Relaxed structures: Fd-3m YNi2(110) on P4132 Mo3Al2C(110)

2 cells of YNi2(110) on 1 of Mo3Al2C(110), with [001] along [001]; the film is strained by −3.6% and −3.6% in the plane and +3.3% along its normal. The learned potential PET-MAD placed the film on the substrate, for up to three pairs of terminations. DFT then relaxed up to 6 Å on each side of the interface, with the rest of the substrate held and the rest of the film rigid, and the same atoms of each slab alone.

The interface (24 Al, 12 C, 36 Mo, 40 Ni and 20 Y atoms), relaxed in r2SCAN+rVV10:
132
Lattice="6.8465 0 0 0 9.6824 0 0 0 40.32" pbc="T T F"
C 5.99 1.207 6.991
Al 1.242 4.086 6.969
Al 3.891 8.02 6.97
Mo 5.524 3.245 7.571
Mo 6.459 8.863 7.575
Mo 5.994 6.051 7.825
C 4.216 4.787 8.028
C 0.919 7.316 8.028
Mo 4.398 0.744 8.21
Mo 0.73 1.681 8.213
Mo 2.568 6.05 8.475
Mo 3.127 3.223 9.004
Mo 2.013 8.874 8.999
C 2.564 1.211 9.198
Al 0.488 4.198 9.372
Al 4.652 7.91 9.372
Al 5.604 2.427 10.067
Al 6.377 9.681 10.069
Mo 4.811 5.228 10.159
Mo 0.325 6.886 10.158
Mo 3.74 0.426 10.916
Mo 1.392 2.001 10.914
Al 2.192 4.852 11.098
Al 2.947 7.252 11.099
C 5.992 6.051 11.741
Al 3.871 3.083 11.766
Al 1.267 9.024 11.766
Mo 6.515 4.001 12.12
Mo 5.467 8.102 12.12
Mo 5.991 1.21 12.49
C 4.279 0 12.959
C 0.856 2.421 12.959
Mo 4.279 5.582 12.959
Mo 0.856 6.521 12.959
Mo 2.567 1.21 13.429
Mo 2.043 4.001 13.799
Mo 3.091 8.102 13.799
Al 4.678 3.067 14.17
C 2.567 6.051 14.17
Al 0.457 9.036 14.17
Al 6.389 4.841 14.816
Al 5.592 7.262 14.816
Mo 4.803 0.37 15.009
Mo 0.332 2.05 15.009
Mo 3.74 5.21 15.77
Mo 1.389 6.905 15.755
Al 2.966 2.428 15.936
Al 2.154 0.012 15.95
C 5.98 1.219 16.575
Al 1.242 4.18 16.626
Al 3.868 7.92 16.581
Mo 5.497 3.282 17.002
Mo 6.471 8.844 17.027
Mo 6.046 6.046 17.262
Mo 4.325 0.735 17.837
Mo 0.788 1.69 17.836
C 4.318 4.909 17.802
C 0.854 7.276 17.8
Mo 2.533 6.05 18.284
Mo 3.132 3.296 18.491
Mo 1.994 8.865 18.598
C 2.572 1.255 18.915
Al 4.508 7.862 19.039
Al 0.61 4.242 19.168
Mo 5.044 5.194 19.72
Mo 0.083 6.987 19.724
Al 5.62 2.45 19.753
Al 6.287 9.627 19.799
Mo 3.571 0.325 20.538
Mo 1.576 2.051 20.504
Al 2.724 4.612 20.765
Al 2.52 7.346 20.824
Ni 4.795 7.738 21.401
Ni 1.163 9.461 21.406
Ni 4.067 2.772 21.471
Ni 0.665 5.224 21.539
Y 6.807 2.876 22.696
Y 5.331 0.34 22.82
Ni 2.591 1.357 22.791
Y 4.932 5.228 22.77
Y 0.226 7.463 22.925
Ni 2.878 8.66 22.862
Ni 2.441 3.785 22.955
Ni 2.574 6.223 22.967
Ni 0.988 0.195 24.11
Ni 4.273 2.636 24.097
Ni 0.84 5.059 24.223
Ni 4.414 7.505 24.2
Y 3.554 0.223 25.422
Ni 6.051 1.421 25.398
Y 1.658 2.605 25.4
Ni 5.999 3.843 25.422
Y 3.504 5.009 25.487
Ni 6.041 6.261 25.502
Y 1.779 7.476 25.525
Ni 6.088 8.686 25.461
Ni 0.915 0.215 26.741
Ni 4.329 2.608 26.732
Ni 0.89 5.029 26.76
Ni 4.353 7.48 26.758
Y 5.159 0.202 28.048
Ni 2.622 1.411 28.048
Y 0.081 2.623 28.049
Ni 2.622 3.831 28.048
Y 5.159 5.043 28.048
Ni 2.622 6.252 28.048
Y 0.081 7.464 28.049
Ni 2.622 8.672 28.048
Ni 0.897 0.202 29.324
Ni 4.345 2.622 29.322
Ni 0.897 5.043 29.324
Ni 4.345 7.463 29.322
Y 3.538 0.201 30.594
Y 1.703 2.621 30.593
Y 3.538 5.042 30.594
Y 1.703 7.462 30.593
Ni 6.045 1.412 30.683
Ni 6.043 3.832 30.683
Ni 6.045 6.253 30.683
Ni 6.043 8.673 30.683
Ni 0.785 0.2 31.983
Ni 4.459 2.622 31.987
Ni 0.785 5.042 31.983
Ni 4.459 7.463 31.987
Ni 2.621 1.411 32.927
Ni 2.622 3.831 32.927
Ni 2.621 6.252 32.927
Ni 2.622 8.672 32.927
Y 4.932 0.203 33.407
Y 0.311 2.623 33.409
Y 4.932 5.044 33.407
Y 0.311 7.464 33.409

The strained slab of Fd-3m YNi2(110) alone (40 Ni and 20 Y atoms), relaxed in r2SCAN+rVV10:
60
Lattice="6.8465 0 0 0 9.6824 0 0 0 25.6" pbc="T T F"
Ni 0.956 0.226 6.968
Ni 4.27 2.647 6.968
Ni 0.956 5.067 6.969
Ni 4.269 7.487 6.968
Y 5.036 0.226 7.751
Y 0.189 2.646 7.753
Y 5.037 5.067 7.755
Y 0.191 7.488 7.75
Ni 2.613 1.436 8.211
Ni 2.613 3.857 8.212
Ni 2.613 6.277 8.211
Ni 2.613 8.698 8.211
Ni 0.852 0.226 9.334
Ni 4.373 2.646 9.334
Ni 0.853 5.067 9.334
Ni 4.373 7.488 9.333
Y 3.541 0.226 10.616
Ni 6.036 1.436 10.597
Y 1.685 2.646 10.618
Ni 6.036 3.857 10.597
Y 3.54 5.067 10.617
Ni 6.036 6.277 10.597
Y 1.684 7.488 10.617
Ni 6.036 8.698 10.597
Ni 0.887 0.226 11.902
Ni 4.338 2.646 11.901
Ni 0.887 5.067 11.902
Ni 4.338 7.488 11.901
Y 5.15 0.226 13.21
Ni 2.614 1.435 13.21
Y 0.073 2.647 13.21
Ni 2.613 3.855 13.21
Y 5.15 5.068 13.21
Ni 2.614 6.277 13.21
Y 0.073 7.488 13.21
Ni 2.613 8.696 13.21
Ni 0.889 0.227 14.486
Ni 4.337 2.646 14.484
Ni 0.889 5.068 14.486
Ni 4.337 7.487 14.484
Y 3.53 0.225 15.756
Ni 6.037 1.437 15.845
Y 1.695 2.645 15.755
Ni 6.035 3.856 15.845
Y 3.53 5.066 15.756
Ni 6.037 6.278 15.845
Y 1.695 7.487 15.755
Ni 6.035 8.697 15.845
Ni 0.776 0.225 17.145
Ni 4.45 2.646 17.149
Ni 0.776 5.066 17.145
Ni 4.45 7.487 17.149
Ni 2.613 1.435 18.089
Ni 2.614 3.855 18.089
Ni 2.613 6.277 18.089
Ni 2.614 8.696 18.089
Y 4.924 0.227 18.569
Y 0.303 2.647 18.571
Y 4.924 5.068 18.569
Y 0.303 7.489 18.571

The interface (24 Al, 12 C, 36 Mo, 40 Ni and 20 Y atoms), relaxed in r2SCAN+rVV10:
132
Lattice="6.8465 0 0 0 9.6824 0 0 0 40.32" pbc="T T F"
Al 6.145 4.744 6.822
Al 5.853 7.409 6.82
Mo 4.864 0.358 7.183
Mo 0.249 2.083 7.176
Al 3.029 2.424 7.766
Al 2.086 9.668 7.766
Mo 3.639 5.157 7.938
Mo 1.493 6.935 7.936
Al 1.228 4.218 8.468
Al 3.908 7.885 8.461
C 6.001 1.196 8.617
Mo 5.482 3.271 9.03
Mo 6.506 8.816 9.059
Mo 5.982 6.049 9.373
Mo 4.253 0.754 9.77
Mo 0.875 1.663 9.786
C 4.273 4.843 9.835
C 0.869 7.24 9.833
Mo 2.575 6.049 10.321
Mo 3.098 3.241 10.642
Mo 2.041 8.855 10.637
C 2.567 1.209 10.998
Al 0.487 4.178 10.979
Al 4.65 7.926 10.978
Al 5.602 2.423 11.659
Al 6.379 9.681 11.663
Mo 4.798 5.234 11.856
Mo 0.334 6.875 11.851
Mo 3.755 0.37 12.579
Mo 1.38 2.05 12.579
Al 2.169 4.841 12.772
Al 2.966 7.262 12.772
Al 3.881 3.067 13.419
C 5.991 6.051 13.419
Al 1.254 9.036 13.419
Mo 6.515 4.001 13.789
Mo 5.467 8.102 13.789
Mo 5.991 1.21 14.16
C 4.279 0 14.629
C 0.856 2.421 14.629
Mo 4.279 5.582 14.629
Mo 0.856 6.521 14.629
Mo 2.567 1.21 15.098
Mo 2.04 4.002 15.434
Mo 3.078 8.11 15.395
Al 4.664 3.08 15.836
C 2.607 6.051 15.836
Al 0.45 9.027 15.829
Al 6.361 4.834 16.506
Al 5.596 7.263 16.484
Mo 4.805 0.411 16.684
Mo 0.297 2.027 16.693
Mo 1.401 6.817 17.384
Al 2.189 0.008 17.541
Mo 3.688 5.185 17.483
Al 2.915 2.452 17.565
Al 1.194 4.199 18.286
Al 3.94 7.939 18.263
C 5.982 1.226 18.388
Mo 6.556 8.904 18.586
Mo 5.452 3.229 18.701
Mo 5.929 6.088 18.982
Mo 4.129 0.804 19.428
C 0.865 7.301 19.401
Mo 0.973 1.645 19.488
C 4.302 4.879 19.539
Mo 2.596 6.122 19.929
Mo 3.055 3.267 20.082
Mo 2.128 8.853 20.075
Al 0.37 4.041 20.684
Al 4.814 7.998 20.711
C 2.516 1.278 20.868
Ni 0.21 7.125 21.128
Ni 5.473 2.533 21.339
Ni 1.324 0.294 22.037
Y 4.692 5.152 21.993
Ni 1.71 5.225 22.087
Y 4.195 0.462 22.596
Y 2.298 2.802 22.981
Ni 6.668 3.849 23.14
Y 2.424 7.524 23.085
Ni 6.518 8.664 23.059
Ni 6.581 1.484 23.242
Ni 6.708 6.336 23.305
Ni 4.808 2.696 24.331
Ni 1.409 0.21 24.433
Ni 4.85 7.539 24.423
Ni 1.451 5.094 24.529
Y 5.46 5.067 25.453
Y 5.562 0.268 25.57
Ni 3.094 1.461 25.623
Y 0.575 2.675 25.701
Ni 3.077 3.853 25.723
Ni 3.087 6.327 25.744
Y 0.548 7.501 25.709
Ni 3.113 8.729 25.685
Ni 1.407 0.251 26.983
Ni 4.817 2.661 26.961
Ni 1.39 5.086 27.017
Ni 4.826 7.51 26.989
Y 4.01 0.249 28.269
Ni 6.55 1.457 28.269
Y 2.241 2.669 28.269
Ni 6.551 3.878 28.269
Y 4.01 5.09 28.269
Ni 6.55 6.298 28.269
Y 2.241 7.51 28.269
Ni 6.551 8.719 28.269
Ni 1.428 0.248 29.543
Ni 4.826 2.669 29.545
Ni 1.428 5.089 29.543
Ni 4.826 7.51 29.545
Y 5.632 0.247 30.813
Y 0.621 2.668 30.815
Y 5.632 5.088 30.813
Y 0.621 7.509 30.815
Ni 3.126 1.458 30.904
Ni 3.127 3.879 30.904
Ni 3.126 6.299 30.904
Ni 3.127 8.72 30.904
Ni 1.541 0.248 32.208
Ni 4.714 2.667 32.204
Ni 1.541 5.089 32.208
Ni 4.714 7.508 32.204
Ni 6.551 1.457 33.148
Ni 6.55 3.878 33.148
Ni 6.551 6.298 33.148
Ni 6.55 8.719 33.148
Y 4.24 0.249 33.63
Y 2.014 2.67 33.628
Y 4.24 5.09 33.63
Y 2.014 7.511 33.628

The interface (24 Al, 12 C, 36 Mo, 40 Ni and 20 Y atoms), relaxed in r2SCAN+rVV10:
132
Lattice="6.8465 0 0 0 9.6824 0 0 0 40.32" pbc="T T F"
Al 2.994 2.52 6.88
Al 2.128 9.587 6.874
Mo 3.496 5.152 6.983
Mo 1.631 6.952 6.981
Al 1.03 4.254 7.323
Al 4.095 7.85 7.331
C 5.988 1.204 7.918
Mo 5.462 3.198 8.153
Mo 6.521 8.898 8.155
Mo 5.983 6.046 8.311
Mo 4.113 0.723 8.573
Mo 1.008 1.7 8.584
C 4.271 4.857 8.803
C 0.863 7.227 8.8
Mo 2.574 6.052 9.335
Mo 3.139 3.249 9.658
Mo 1.997 8.846 9.653
Al 0.513 4.152 9.934
Al 4.627 7.955 9.934
C 2.566 1.209 9.95
Al 5.602 2.434 10.666
Al 6.38 9.674 10.666
Mo 4.812 5.243 10.822
Mo 0.321 6.868 10.816
Mo 3.771 0.411 11.517
Mo 1.364 2.012 11.517
Al 2.157 4.836 11.77
Al 2.98 7.268 11.771
Al 3.881 3.067 12.383
C 5.991 6.051 12.383
Al 1.254 9.036 12.383
Mo 6.515 4.001 12.754
Mo 5.467 8.102 12.754
Mo 5.991 1.21 13.124
C 4.279 0 13.594
C 0.856 2.421 13.594
Mo 4.279 5.582 13.594
Mo 0.856 6.521 13.594
Mo 2.567 1.21 14.063
Mo 2.043 4.001 14.433
Mo 3.091 8.102 14.433
Al 4.678 3.067 14.804
C 2.567 6.051 14.804
Al 0.457 9.036 14.804
Al 6.414 4.832 15.463
Al 5.608 7.274 15.456
Mo 0.341 2.045 15.63
Mo 4.815 0.413 15.666
Mo 3.753 5.257 16.367
Mo 1.436 6.848 16.445
Al 2.941 2.438 16.543
Al 2.228 9.658 16.52
C 5.977 1.181 17.28
Al 3.974 7.934 17.295
Al 1.177 4.185 17.384
Mo 5.432 3.206 17.486
Mo 6.566 8.869 17.635
Mo 5.954 6.08 17.94
Mo 0.979 1.642 18.334
C 4.288 4.763 18.366
Mo 4.179 0.742 18.493
C 0.855 7.164 18.476
Mo 2.699 6.045 18.927
Mo 2.111 8.805 19.031
Mo 3.076 3.185 19.126
C 2.429 1.175 19.783
Al 4.617 7.904 19.914
Al 5.678 2.56 20.093
Al 6.608 0.136 20.248
Al 0.912 4.421 20.18
Mo 5.12 5.239 20.233
Mo 0.268 7.09 20.45
Ni 1.185 2.079 20.968
Ni 2.681 6.654 21.383
Y 2.967 9.496 21.812
Ni 6.196 3.935 21.952
Ni 5.902 8.779 22.09
Y 3.196 3.952 22.192
Ni 0.988 5.37 22.808
Ni 1.016 7.724 22.945
Ni 0.858 0.488 23.047
Y 5.087 6.545 23.028
Y 5.373 1.63 23.088
Ni 1.055 2.831 23.239
Ni 2.718 6.466 24.198
Ni 2.866 1.662 24.289
Ni 6.208 4.114 24.36
Ni 6.212 8.88 24.437
Y 2.229 8.913 25.231
Y 2.127 4.104 25.401
Y 0.256 6.51 25.532
Ni 4.592 0.464 25.64
Ni 4.573 2.864 25.598
Ni 4.535 5.298 25.61
Y 0.311 1.64 25.668
Ni 4.559 7.679 25.668
Ni 2.839 1.654 26.884
Ni 6.264 4.095 26.879
Ni 2.793 6.504 26.857
Ni 6.283 8.905 26.913
Ni 1.101 0.448 28.156
Y 5.407 1.659 28.157
Ni 1.101 2.867 28.156
Y 3.638 4.08 28.156
Ni 1.101 5.289 28.156
Y 5.407 6.5 28.157
Ni 1.101 7.708 28.156
Y 3.638 8.921 28.156
Ni 2.825 1.658 29.43
Ni 6.223 4.08 29.432
Ni 2.825 6.499 29.43
Ni 6.223 8.921 29.432
Y 0.183 1.657 30.701
Y 2.018 4.078 30.702
Y 0.183 6.499 30.701
Y 2.018 8.919 30.702
Ni 4.525 0.449 30.792
Ni 4.523 2.869 30.791
Ni 4.525 5.29 30.792
Ni 4.523 7.71 30.791
Ni 2.938 1.658 32.095
Ni 6.111 4.078 32.091
Ni 2.938 6.5 32.095
Ni 6.111 8.919 32.091
Ni 1.101 0.448 33.035
Ni 1.102 2.867 33.035
Ni 1.101 5.289 33.035
Ni 1.102 7.708 33.035
Y 5.637 1.659 33.517
Y 3.412 4.08 33.516
Y 5.637 6.501 33.517
Y 3.412 8.921 33.516
